Relaxed surfaces of Sc2GeSe (R-3m)

Miller indices refer to the conventional cell with roughly a = 3.9 Å, c = 19.3 Å. A slab's termination, or an adsorbate's site, needn't be the most stable one. Unless it was free, the lattice is the bulk crystal's, which may come from another functional.

A (10-14) slab (3 Ge, 6 Sc and 3 Se atoms), relaxed in RPBE:
12
Lattice="3.919 0 0 0 7.9375 0 0 0 20.5761" pbc="T T F"
Ge 1.959 5.958 7.349
Se 1.959 2.025 7.447
Sc 0 4.075 7.609
Sc 0 7.89 7.631
Sc 1.959 6.046 10.239
Ge 0 0 10.288
Sc 1.959 1.892 10.337
Se 0 3.969 10.288
Sc 0 0.047 12.945
Sc 0 3.862 12.968
Se 1.959 5.912 13.129
Ge 1.959 1.979 13.227

A (10-14) slab with N added as an adsorbate (6 Ge, 1 N, 12 Sc and 6 Se atoms), relaxed in RPBE with the first 16 atoms held:
25
Lattice="7.838 0 0 0 7.9375 0 0 0 20.5761" pbc="T T F"
Ge 1.959 5.958 6.099
Ge 5.878 5.958 6.099
Se 1.959 2.025 6.197
Se 5.878 2.025 6.197
Sc 0 4.075 6.359
Sc 3.919 4.075 6.359
Sc 0 7.89 6.381
Sc 3.919 7.89 6.381
Ge 0 0 9.038
Ge 3.919 0 9.038
Se 0 3.969 9.038
Se 3.919 3.969 9.038
Sc 1.959 6.046 8.989
Sc 5.878 6.046 8.989
Sc 1.959 1.892 9.087
Sc 5.878 1.892 9.087
Sc 0.001 0.027 11.736
Sc 3.921 3.929 11.704
Sc 3.921 7.877 11.694
Sc 0.001 3.862 11.761
Se 1.96 5.898 11.912
Se 5.88 5.898 11.912
Ge 2.063 1.951 12.027
Ge 5.778 1.951 12.025
N 0.002 1.96 12.46

A (10-14) slab with N added as an adsorbate (6 Ge, 1 N, 12 Sc and 6 Se atoms), relaxed in RPBE with the first 16 atoms held:
25
Lattice="7.838 0 0 0 7.9375 0 0 0 20.5761" pbc="T T F"
Ge 1.959 5.958 6.099
Ge 5.878 5.958 6.099
Se 1.959 2.025 6.197
Se 5.878 2.025 6.197
Sc 0 4.075 6.359
Sc 3.919 4.075 6.359
Sc 0 7.89 6.381
Sc 3.919 7.89 6.381
Ge 0 0 9.038
Ge 3.919 0 9.038
Se 0 3.969 9.038
Se 3.919 3.969 9.038
Sc 1.959 6.046 8.989
Sc 5.878 6.046 8.989
Sc 1.959 1.892 9.087
Sc 5.878 1.892 9.087
Sc 4.06 3.929 11.691
Sc 7.696 3.927 11.69
Se 1.959 5.657 11.717
Sc 0.16 0.031 11.814
Sc 3.759 0.031 11.816
Se 5.877 5.961 11.942
Ge 5.877 1.95 11.966
Ge 1.958 2.276 12.162
N 1.959 0.472 12.626

A (10-14) slab with N added as an adsorbate (6 Ge, 1 N, 12 Sc and 6 Se atoms), relaxed in RPBE with the first 16 atoms held:
25
Lattice="7.838 0 0 0 7.9375 0 0 0 20.5761" pbc="T T F"
Ge 1.959 5.958 6.099
Ge 5.878 5.958 6.099
Se 1.959 2.025 6.197
Se 5.878 2.025 6.197
Sc 0 4.075 6.359
Sc 3.919 4.075 6.359
Sc 0 7.89 6.381
Sc 3.919 7.89 6.381
Ge 0 0 9.038
Ge 3.919 0 9.038
Se 0 3.969 9.038
Se 3.919 3.969 9.038
Sc 1.959 6.046 8.989
Sc 5.878 6.046 8.989
Sc 1.959 1.892 9.087
Sc 5.878 1.892 9.087
N 1.959 2.322 11.115
Sc 0.297 3.498 11.702
Sc 3.622 3.498 11.702
Sc 3.943 7.833 11.73
Sc 7.814 7.833 11.73
Se 1.959 5.805 11.818
Ge 5.878 1.833 11.891
Se 5.878 5.83 11.869
Ge 1.959 1.673 13.055

A (10-14) slab (6 Ge, 12 Sc and 6 Se atoms), relaxed in r2SCAN:
24
Lattice="3.8742 0 0 0 7.8351 0 0 0 28.7753" pbc="T T F"
Se 1.937 1.987 7.434
Ge 1.937 5.869 7.368
Sc 0 4.012 7.613
Sc 0 7.78 7.638
Sc 1.937 5.954 10.178
Sc 1.937 1.869 10.284
Se 0 3.906 10.28
Ge 0 7.826 10.276
Sc 0 0.03 12.975
Ge 1.937 1.912 12.995
Se 1.937 5.829 12.993
Sc 0 3.796 13.084
Sc 1.937 1.951 15.691
Ge 0 3.835 15.78
Sc 1.937 5.717 15.801
Se 0 7.753 15.783
Se 1.937 1.841 18.495
Sc 0 3.878 18.492
Ge 1.937 5.756 18.499
Sc 0 7.629 18.597
Sc 1.937 5.802 21.137
Sc 1.937 1.735 21.163
Se 0 3.76 21.341
Ge 0 7.713 21.407

A (10-17) slab (14 Ge, 28 Sc and 14 Se atoms), relaxed in r2SCAN:
56
Lattice="7.7484 0 0 -1.9371 10.1324 0 0 0 29.81" pbc="T T F"
Se -0.002 5.807 7.404
Sc 1.762 4.006 8.165
Sc 5.987 4.003 8.17
Ge 3.871 2.285 8.368
Ge 0.003 2.104 8.468
Sc 1.978 0.505 9.166
Sc 5.773 0.511 9.171
Se 1.957 8.705 9.53
Se 5.788 8.714 9.539
Sc -0.01 6.744 9.975
Sc 3.883 6.866 10.306
Ge 1.954 4.972 10.629
Ge 5.793 4.964 10.632
Sc 0.002 3.112 11.102
Sc 3.872 3.141 11.054
Se 5.804 1.182 11.748
Se 1.945 1.18 11.754
Sc 1.92 9.35 12.311
Sc 5.829 9.35 12.299
Ge 0 7.512 12.712
Ge 3.875 7.545 12.815
Sc 1.933 5.713 13.234
Sc 5.816 5.714 13.246
Se 0.003 3.768 13.819
Se 3.872 3.767 13.828
Sc 5.806 1.816 14.429
Sc 1.942 1.846 14.499
Ge 0.002 0.004 14.902
Ge 1.935 10.129 14.908
Sc -0.005 8.286 15.311
Sc 3.88 8.316 15.381
Se 1.934 6.364 15.991
Se 5.814 6.365 15.982
Sc 0.004 4.42 16.576
Sc 3.87 4.418 16.564
Ge 5.81 2.587 16.995
Ge 1.937 2.621 17.098
Sc 0.017 0.782 17.499
Sc 3.857 0.782 17.511
Se -0.008 8.952 18.056
Se 3.882 8.95 18.062
Sc 1.936 7.02 18.708
Sc 5.814 6.992 18.756
Ge -0.017 5.161 19.181
Ge 3.892 5.169 19.178
Sc 5.802 3.266 19.504
Sc 1.947 3.388 19.835
Se -0.02 1.427 20.28
Se 3.898 1.418 20.271
Sc -0.041 9.627 20.644
Sc 3.913 9.621 20.639
Ge 1.934 8.028 21.342
Ge 5.814 7.847 21.442
Sc 0.175 6.127 21.645
Sc 3.699 6.13 21.64
Se 1.939 4.325 22.406
